Relaxed structures: amorphous Si68B24Al8 oxynitride with 42% N

A learned potential made each cell by melting and quenching, and DFT then relaxed it at 0 K.

A cell of the glass, with its volume free (Al3B9N24O34Si26), relaxed in r2SCAN+rVV10:
96
Lattice="10.6084 0 0 0 10.6084 0 0 0 10.6084" pbc="T T T"
B 5.703 9.498 0.375
N 1.212 3.444 0.958
O 9.394 4.678 1.118
Si 0.401 4.921 1.143
Si 4.497 2.074 1.354
Si 4.652 7.334 1.435
N 3.065 7.706 1.399
N 5.613 8.857 1.596
O 3.006 1.587 1.781
B 2.144 8.533 1.758
O 5.547 0.973 1.92
Si 1.643 2.365 2.131
O 4.748 3.497 2.125
O 8.742 2.075 2.172
Si 8.74 3.721 2.262
O 7.22 4.204 2.349
O 0.926 5.924 2.322
O 0.417 1.327 2.359
O 5.26 6.109 2.372
N 1.356 9.365 2.436
B 9.697 1.151 2.547
Si 5.403 10.182 2.736
Si 5.715 4.603 2.803
N 9.346 10.519 3.272
O 9.804 4.032 3.44
O 1.801 3.256 3.5
O 4.037 10.096 3.491
Si 0.151 9.529 3.592
Si 1.057 6.66 3.827
O 6.597 10.211 3.845
N 10.299 7.815 3.895
Al 2.568 9.447 4.043
N 2.472 7.536 4.246
Si 0.519 3.769 4.349
Si 8.098 10.349 4.395
N 5.814 4.749 4.551
O 7.619 6.47 4.56
B 6.225 6.171 4.713
N 1.126 10.305 4.836
Si 8.992 7.34 4.86
N 0.757 5.349 5.005
N 5.357 7.259 5.022
O 8.052 3.247 5.113
O 8.201 8.812 5.082
N 0.09 2.363 5.266
Si 3.685 7.474 5.384
Si 6.512 3.607 5.622
N 8.167 0.777 5.762
Si 1.21 1.093 5.784
Si 9.106 2.212 5.789
Al 6.577 8.31 5.846
O 2.729 1.765 5.89
N 5.607 2.113 5.851
O 3.734 9.156 5.893
B 10.605 5.661 6.21
O 9.631 6.643 6.174
Si 6.68 0.992 6.697
O 3.142 6.695 6.683
Si 4.079 2.038 6.762
N 6.21 9.914 6.894
O 6.993 4.148 7.125
O 0.668 0.84 7.317
Si 4.451 9.74 7.274
O 0.104 4.926 7.364
N 7.194 7.768 7.41
O 9.217 2.496 7.461
N 4.265 0.715 7.846
O 4.129 3.32 7.759
B 7.193 9.11 7.812
Si 7.809 3.228 8.216
O 5.055 6.169 8.2
Si 3.701 7.036 8.16
N 6.837 1.745 8.332
O 4.069 8.606 8.339
Si 10.568 1.675 8.514
Si 10.046 5.287 8.837
Al 8.257 7.537 8.848
N 8.166 9.43 8.836
O 9.793 6.845 8.898
O 0.985 2.747 9.098
O 8.759 4.232 9.094
O 2.467 6.724 9.146
Si 5.406 1.049 9.209
B 8.892 10.473 9.239
Si 4.301 3.617 9.371
N 9.673 0.847 9.61
B 2.129 5.522 9.629
Si 5.896 5.992 9.589
N 2.845 4.328 9.82
O 5.724 4.375 9.751
O 7.349 6.513 9.892
N 5.74 10.214 9.926
N 0.719 5.143 10.016
B 1.472 3.635 10.108
N 4.617 2.161 10.245
O 4.927 6.82 10.555

A cell of the glass, with its volume free (Al3B10N25O34Si26), relaxed in r2SCAN+rVV10:
98
Lattice="10.4212 0 0 0 10.4212 0 0 0 10.4212" pbc="T T T"
B 8.358 4.597 0.15
Al 8.841 9.808 0.198
O 8.04 0.968 0.44
N 9.228 3.485 0.37
O 8.694 7.997 0.361
Si 2.758 2.085 0.644
Al 7.2 2.524 0.567
N 1.217 2.905 0.609
N 0.283 6.266 0.695
Si 2.001 6.811 0.805
Si 1.415 9.899 0.802
N 3.974 3.265 0.889
O 7.178 4.391 0.899
O 2.022 8.443 1.134
O 10.293 9.993 1.183
O 2.387 0.672 1.441
Si 4.172 5.046 1.436
B 7.39 0.582 1.657
Si 10.37 3.191 1.738
O 7.667 9.673 1.844
N 2.839 5.884 1.881
B 6.918 5.275 1.951
N 6.697 1.701 2.169
Si 9.988 5.999 2.262
Al 8.417 8.106 2.27
N 8.1 6.013 2.403
O 9.946 1.883 2.563
N 5.601 5.257 2.554
O 10.399 4.481 2.734
N 10.104 7.474 3.015
B 5.735 2.005 3.185
O 4.621 1.178 3.391
B 7.678 6.422 3.839
O 4.049 9.289 3.791
B 4.888 10.339 3.79
N 7.574 7.82 3.884
Si 10.09 1.211 4.016
O 5.838 3.093 4.011
O 1.75 8.927 4.064
Si 5.744 4.703 4.19
Si 0.2 8.49 4.204
O 6.194 10.147 4.236
B 3.024 8.536 4.286
N 9.68 10.001 4.314
O 1.203 1.427 4.534
N 7.27 5.37 4.759
Si 6.752 8.806 4.908
O 9.126 2.128 4.965
O 3.273 7.421 5.029
N 4.613 5.103 5.476
N 10.126 8.08 5.847
N 5.817 7.802 5.901
Si 4.422 6.77 5.962
Si 9.529 9.67 6.022
Si 1.4 1.428 6.143
B 8.653 2.625 6.123
O 4.587 2.479 6.29
Si 7.677 5.065 6.412
N 7.744 9.448 6.437
O 2.866 0.875 6.598
B 4.217 1.209 6.591
O 1.163 2.99 6.583
N 9.027 3.986 6.576
O 0.777 5.731 6.596
N 0.206 0.334 6.84
O 7.77 1.84 6.849
Si 4.839 3.982 6.812
N 5.249 0.24 6.902
Si 0.252 4.257 7.045
O 6.45 4.245 7.088
Si 0.493 7.262 7.099
Si 6.94 0.533 7.198
O 7.866 6.519 7.192
Si 6.958 7.853 7.169
O 1.786 8.211 7.372
N 4.057 6.841 7.626
N 4.013 4.151 8.304
Si 2.98 7.949 8.424
Si 5.339 9.722 8.411
O 10.118 7.253 8.528
O 6.192 8.287 8.512
Si 0.137 0.29 8.564
O 0.416 4.342 8.674
O 6.667 0.223 8.806
O 10.248 1.856 8.874
N 3.758 9.46 8.929
O 9.27 9.846 8.921
Si 3.887 5.768 8.971
B 2.867 0.134 9.258
N 1.485 10.194 9.481
O 3.289 1.414 9.593
O 6.15 2.779 9.626
N 2.606 6.768 9.597
Si 0.161 3.157 9.721
Si 4.831 3.673 9.811
O 8.46 5.65 9.772
Si 9.582 6.837 9.98
N 4.898 5.362 10.292

A cell of the glass, with its volume free (Al3B9N26O35Si28), relaxed in r2SCAN+rVV10:
101
Lattice="11.0693 0 0 0 11.0693 0 0 0 11.0693" pbc="T T T"
Si 7.454 3.229 0.339
Si 10.62 7.62 0.281
N 10.061 0.2 0.436
N 4.462 0.765 0.548
B 0.898 5.234 0.558
O 0.246 4.034 0.685
O 6.177 6.596 0.892
B 10.135 10.026 0.962
Al 8.98 1.513 1.113
N 7.11 1.628 1.061
N 0.338 6.406 1.175
O 4.753 9.233 1.238
N 10.225 8.816 1.385
O 7.463 4.228 1.641
Si 5.587 1.315 1.806
O 5.205 2.866 2.367
Si 6.544 6.776 2.449
O 9.725 2.283 2.472
O 8.169 6.8 2.623
Si 6.392 3.936 2.812
Si 0.831 6.543 2.777
Si 4.984 9.523 2.825
N 5.132 0.156 3.044
N 1.653 5.109 3.094
O 1.778 7.837 3.089
O 5.914 5.455 3.237
O 1.68 0.444 3.261
N 6.177 8.334 3.269
B 0.929 4.123 3.505
B 10.458 2.122 3.555
Al 3.359 0.3 3.743
O 10.623 6.797 3.776
O 3.519 9.485 3.848
O 8.331 10.131 3.84
O 7.299 3.165 3.904
Si 9.052 6.637 3.952
B 0.671 0.051 4.096
N 10.489 0.815 4.231
N 0.175 3.201 4.186
Si 2.083 8.706 4.397
Si 7.385 8.905 4.409
O 8.752 5.188 4.607
Si 9.081 0.117 4.881
N 0.816 9.863 4.858
N 8.433 7.749 5.122
O 3.312 0.981 5.291
Si 7.055 2.594 5.36
N 7.703 1.013 5.516
O 5.469 2.53 5.516
B 0.41 3.518 5.626
O 6.533 9.577 5.646
O 2.338 7.787 5.719
B 10.877 9.494 5.854
O 1.719 3.426 6.013
Si 8.873 4.684 6.111
N 9.682 10.318 6.247
Si 4.332 1.667 6.272
Si 6.636 11.017 6.326
O 7.703 3.631 6.445
N 10.443 4.071 6.456
N 10.903 8.196 6.485
Si 9.245 7.715 6.667
Si 1.36 7.657 7.046
N 5.223 0.451 7.104
O 3.639 2.748 7.211
B 2.42 3.344 7.186
N 9.093 6.046 7.284
Si 10.589 5.241 7.724
N 1.009 6.146 7.748
Si 8.975 10.192 7.856
O 7.354 10.866 7.913
N 8.634 8.553 8.032
O 2.066 8.64 8.142
N 1.965 3.727 8.465
Si 5.841 0.281 8.69
O 9.652 0.161 8.867
Si 1.347 5.163 9.123
Al 8.313 7.113 9.136
N 10.705 4.734 9.324
O 3.045 1.23 9.387
O 5.657 1.721 9.41
O 6.736 6.505 9.415
Si 1.701 9.176 9.637
O 0.91 10.57 9.564
Si 2.058 2.516 9.676
O 5.432 10.178 9.726
Si 10.812 0.509 9.989
N 0.421 2.081 9.982
Si 4.276 1.865 10.33
O 0.704 8.092 10.26
O 4.379 5.554 10.45
Si 10.48 3.451 10.457
O 6.465 4.125 10.476
O 9.367 7.094 10.47
O 3.039 9.511 10.477
N 2.014 5.354 10.648
Si 5.987 5.703 10.584
N 3.36 3.255 10.707
B 3.341 4.701 10.676
N 8.98 2.846 10.826
Si 4.382 10.192 11.04

A cell of the glass, with its volume free (Al3B10N25O36Si27), relaxed in r2SCAN+rVV10:
101
Lattice="10.7057 0 0 0 10.7057 0 0 0 10.7057" pbc="T T T"
O 1.701 8.344 0.012
N 7.248 3.79 0.086
N 7.758 1.319 0.238
O 3.431 3.876 0.207
Si 8.778 4.576 0.37
Si 8.509 8.522 0.511
Si 3.002 2.319 0.652
O 7.444 9.713 0.657
N 9.733 3.229 0.814
O 3.661 6.951 0.92
O 0.849 10.486 0.966
Si 0.619 3.645 1.206
Si 2.422 7.881 1.398
N 1.528 2.249 1.546
Si 8.817 1.961 1.591
N 8.091 5.412 1.747
O 4.084 1.795 1.755
Si 6.92 4.137 1.906
O 8.808 7.98 2.005
Si 0.785 0.787 2.203
O 1.306 7.12 2.285
O 3.072 9.043 2.331
O 0.706 4.604 2.515
N 9.837 1.034 2.634
N 7.724 2.816 2.575
N 5.418 4.018 2.709
Si 8.474 6.651 2.877
Si 4.687 2.436 3.106
Si 0.791 5.995 3.342
O 1.565 0.117 3.477
N 5.878 1.405 3.795
Si 2.766 9.746 3.766
N 9.877 6.43 3.87
O 7.157 6.772 3.859
B 9.422 0.813 4.076
O 3.982 0.02 4.228
Si 7.303 2.387 4.182
B 5.372 0.178 4.296
Si 5.271 4.348 4.408
N 3.89 3.186 4.579
N 1.94 5.819 4.626
O 5.062 5.9 4.691
B 6.073 6.853 4.708
O 9.747 10.346 4.719
N 8.701 1.791 4.831
O 6.137 9.906 4.833
O 2.589 8.578 4.895
Al 2.255 4.051 5.105
N 6.637 3.694 5.219
O 0.691 3.297 5.368
Si 9.76 7.037 5.46
Si 2.026 7.217 5.635
O 5.85 7.754 5.672
O 8.715 8.246 5.762
O 0.478 7.559 5.944
B 5.8 9.08 5.907
Si 9.149 9.768 6.164
O 9.203 5.809 6.432
Al 3.896 2.043 6.543
Al 9.028 1.691 6.657
N 8.083 0.114 6.933
N 5.687 1.727 6.938
Si 0.898 2.845 6.925
Si 6.607 3.167 6.896
O 2.581 3.292 6.861
O 2.727 6.908 7.1
N 0.099 1.381 7.205
N 5.519 9.643 7.173
O 10.376 9.681 7.242
B 8.242 6.099 7.262
O 2.993 0.815 7.367
O 8.107 2.955 7.44
Si 6.525 0.311 7.532
B 0.287 0.065 7.79
O 0.226 3.859 8.016
O 5.838 4.151 7.982
N 7.263 6.436 7.989
B 2.199 6.368 8.263
O 0.834 6.296 8.443
Si 5.187 9.413 8.843
Si 2.696 0.351 8.874
N 1.094 10.463 8.99
Si 0.205 4.979 9.158
N 3.036 5.776 9.311
O 3.715 9.889 9.31
N 6.437 10.562 9.273
Si 6.618 6.844 9.438
N 5.239 7.858 9.446
Si 5.876 4.088 9.606
O 9.439 5.293 9.792
O 5.674 2.452 9.93
O 2.938 1.537 9.972
Si 4.269 6.637 10.146
B 2.554 4.734 10.239
N 5.621 5.61 10.224
O 7.808 7.344 10.393
O 9.83 9.005 10.404
Si 0.653 9.554 10.372
B 7.201 0.036 10.485
B 6.933 2.366 10.525
N 1.17 4.512 10.5

A cell of the glass, with its volume free (Al4B9N25O34Si26), relaxed in r2SCAN+rVV10:
98
Lattice="10.4963 0 0 0 10.4963 0 0 0 10.4963" pbc="T T T"
N 0.603 4.862 0.134
O 2.985 5.993 0.065
O 2.981 8.938 0.117
Si 2.874 2.056 0.32
Si 8.069 6.243 0.281
B 5.679 0.924 0.401
B 1.728 8.894 0.679
N 6.443 6.15 0.795
N 4.285 1.228 0.911
N 1.01 7.609 0.984
O 0.968 10.001 0.969
Si 9.827 10.227 1.01
O 6.728 1.547 1.131
N 4.514 4.334 1.127
Si 6.108 4.622 1.343
O 9.749 1.241 1.561
N 1.927 2.664 1.698
Si 1.004 4.133 1.693
Si 3.516 5.644 1.652
N 9.06 6.22 1.661
B 5.818 7.079 1.71
O 9.394 8.993 2.018
O 4.498 6.863 2.107
Si 10.129 7.538 2.079
N 7.262 3.966 2.335
O 6.612 8.004 2.271
N 2.047 5.368 2.496
Si 4.462 0.867 2.595
Si 6.948 2.239 2.619
N 10.068 3.738 2.589
Si 8.772 4.868 2.739
O 5.044 9.883 2.742
Si 9.775 2.027 2.982
O 3.03 0.803 3.301
Si 1.987 2.01 3.344
O 5.485 1.955 3.301
Si 6.084 8.934 3.515
N 8.236 1.807 3.611
N 0.047 7.102 3.723
Si 1.58 6.324 3.913
N 0.514 1.424 4.008
O 8.644 5.586 4.212
O 2.847 7.296 4.2
O 7.224 9.725 4.245
O 2.555 3.136 4.377
B 9.274 6.788 4.516
O 5.395 7.905 4.535
Al 7.96 0.598 4.943
O 1.509 5.385 5.236
Si 4.107 7.293 5.239
O 8.626 7.624 5.382
Al 0.537 0.333 5.491
Si 2.145 3.967 5.692
O 9.394 10.138 5.749
N 4.424 0.34 5.848
O 4.493 5.839 5.805
O 1.881 9.84 5.788
B 5.56 0.914 6.038
N 6.792 1.438 6.087
O 3.728 8.211 6.513
Si 3.342 9.78 6.451
O 9.186 2.225 6.56
O 0.972 3.331 6.555
Si 8.925 8.731 6.584
O 3.376 4.025 6.735
B 4.206 5.096 6.942
Si 7.649 2.284 7.286
O 7.331 3.894 7.269
N 10.225 7.864 7.279
O 0.821 0.985 7.408
Si 0.015 2.452 7.442
N 7.801 9.273 7.829
N 6.94 6.461 7.853
B 10.431 6.521 7.855
N 9.687 5.335 7.96
Si 7.931 5.132 8.092
O 3.182 10.124 8.13
N 4.628 5.447 8.256
B 5.528 6.571 8.346
B 0.628 8.199 8.335
Si 1.704 0.205 8.621
Si 7.132 7.953 8.672
N 7.721 1.674 8.772
N 1.08 6.879 8.754
O 0.812 9.404 8.898
O 10.318 2.915 8.965
N 5.424 7.87 8.981
Si 7.606 0.116 9.197
Si 9.911 4.404 9.47
Al 4.432 9.281 9.615
O 3.162 3.165 9.675
Al 3.957 4.651 9.735
O 1.897 1.131 9.863
N 8.244 4.777 9.854
O 8.192 7.605 9.916
N 5.936 10.412 9.919
O 8.861 10.179 10.214
Si 1.363 6.387 10.344

A cell of the glass, with its volume free (Al3B9N26O35Si28), relaxed in r2SCAN+rVV10:
101
Lattice="10.7192 0 0 0 10.7192 0 0 0 10.7192" pbc="T T T"
O 6.154 4.091 0.077
B 7.492 4.443 0.231
Si 2.15 5.373 0.299
B 9.125 8.403 0.331
Si 0.552 2.557 0.494
O 1.646 9.725 0.629
N 1.673 3.838 0.654
Si 3.135 9.032 0.71
O 1.082 6.438 0.922
O 4.083 10.354 0.936
O 9.83 3.026 1.035
O 3.584 5.634 0.966
Si 5.613 0.044 1.234
Si 2.811 2.71 1.244
N 5.927 1.744 1.413
N 8.097 4.57 1.53
N 8.673 8.529 1.533
N 1.541 1.58 1.554
B 9.475 4.189 1.642
Si 1.317 10.665 1.942
N 3.196 8.161 2.186
O 3.809 3.256 2.389
O 10.309 4.939 2.438
O 10.551 10.258 2.419
Si 0.567 6.206 2.463
Al 3.481 6.416 2.51
Si 9.749 8.87 2.745
O 6.014 10.159 2.698
Si 5.262 2.609 2.776
O 0.043 7.595 3.043
Si 7.487 4.792 3.178
O 2.32 10.219 3.162
O 6.21 3.778 3.293
B 2.84 8.926 3.332
O 1.902 5.716 3.396
N 7.084 6.385 3.439
B 5.835 6.465 3.762
N 4.818 1.541 4.014
N 4.511 6.404 4.003
Si 5.776 0.14 4.158
O 9.107 9.123 4.21
O 8.502 4.245 4.374
O 0.076 1.704 4.524
N 2.927 8.527 4.732
N 7.308 0.492 4.822
N 2.485 3.265 5.025
Si 1.935 4.977 5.066
Si 3.676 2.022 5.237
O 5.184 9.789 5.218
Si 8.259 9.862 5.302
N 0.3 4.461 5.391
Si 3.719 7.099 5.383
Si 0.864 2.824 5.498
O 2.958 0.615 5.579
Si 9.369 4.911 5.604
O 8.924 6.47 5.63
Si 2.399 9.81 5.721
O 0.78 9.989 5.664
Si 0.006 0.693 5.841
B 7.843 1.199 5.937
N 2.68 6.018 6.112
N 7.386 8.766 6.247
N 9.083 0.362 6.332
O 4.662 2.379 6.515
N 5.035 7.415 6.526
O 7.321 2.217 6.648
Si 5.715 9.017 6.561
Si 8.319 7.442 6.798
N 0.691 1.853 6.878
O 8.954 4.431 7.15
O 2.993 9.363 7.233
Si 5.974 2.783 7.35
O 9.668 8.035 7.393
Si 5.669 6.126 7.503
N 6.208 4.44 7.584
B 9.133 0.05 7.931
N 7.307 6.589 7.91
N 5.208 10.051 7.927
B 3.745 10.341 7.95
Si 7.8 4.939 8.173
O 3.409 3.653 8.408
N 10.476 10.369 8.38
N 7.921 0.119 8.515
N 2.987 0.731 8.494
Al 1.033 0.994 8.456
O 4.266 6.007 8.471
Si 10.513 8.705 8.594
B 3.347 4.96 8.677
O 1.188 7.968 8.656
Al 2.775 7.412 8.765
Si 6.385 0.13 8.97
N 5.648 1.934 8.955
Si 3.769 2.119 9.005
O 2.277 5.612 9.354
O 0.521 2.006 9.743
O 8.177 4.619 9.738
O 9.592 8.182 9.881
O 3.517 8.223 10.092
O 6.313 10.392 10.543
N 3.861 2.438 10.648
Si 5.542 2.607 10.699
